Relaxed point defects in Ge8Te7Se (R3m)

Each is one defect in a periodic cell, named by the atoms that it adds and removes. Nearby atoms may have rearranged, and its site needn't be the most stable one. Unless it was free, the lattice is the bulk crystal's, which may come from another functional.

Na in place of one Ge atom (Ge31NaSe4Te28, charge -1), loosely relaxed in r2SCAN+rVV10:
64
Lattice="-8.2836 -4.7825 7.2079 0 9.565 7.2079 -8.2836 4.7825 -7.2079" pbc="T T T"
Te -10.361 3.473 -5.123
Te -6.228 3.476 -5.143
Te -8.334 7.099 -5.134
Te -14.495 1.105 -1.495
Te -10.345 1.088 -1.518
Te -6.217 1.114 -1.516
Te -2.073 1.119 -1.516
Te -4.164 4.72 -1.487
Te -10.36 8.255 -1.516
Te -6.224 8.264 -1.529
Te -8.297 11.849 -1.492
Te -12.411 4.655 -1.45
Te -8.282 4.682 -1.435
Ge -12.404 0.032 0.009
Ge -4.145 0.046 -0.026
Ge -8.284 0.123 0.049
Ge -8.267 7.179 -0.031
Ge -10.328 3.714 0.134
Ge -6.261 3.654 0.148
Ge -14.457 3.676 0.173
Te -10.345 -1.327 2.056
Te -6.201 -1.314 2.079
Te -8.188 2.289 2.056
Se -12.588 2.365 2.106
Te -14.506 5.896 2.094
Te -10.358 5.855 2.075
Te -6.225 5.882 2.099
Te -2.076 5.899 2.104
Te -12.423 9.454 2.134
Te -4.141 9.486 2.142
Se -4.115 2.348 2.259
Se -8.284 9.488 2.297
Ge -14.384 1.402 3.548
Ge -12.436 4.649 3.492
Ge -12.416 -2.3 3.585
Ge -4.144 -2.284 3.63
Ge -6.095 1.39 3.607
Ge -2.179 1.387 3.649
Ge -8.295 4.828 3.594
Ge -4.144 4.77 3.571
Ge -8.272 11.942 3.566
Na -10.491 1.23 3.709
Ge -10.242 8.545 3.672
Ge -6.332 8.532 3.654
Te -10.363 3.51 5.738
Te -6.191 3.472 5.691
Te -8.281 7.039 5.697
Te -12.441 7.085 5.737
Te -8.282 -0.066 5.768
Te -4.141 7.097 5.757
Ge -8.281 -4.662 7.223
Ge -8.276 2.385 7.181
Ge -12.429 2.455 7.203
Ge -4.137 2.483 7.231
Ge -10.352 -1.045 7.274
Ge -10.383 6.038 7.269
Ge -14.48 6.082 7.273
Ge -6.208 6.094 7.285
Ge -2.084 6.101 7.3
Se -8.288 4.732 9.504
Ge -8.281 0.1 10.824
Ge -8.295 7.143 10.751
Ge -10.246 3.768 10.86
Ge -6.312 3.763 10.86
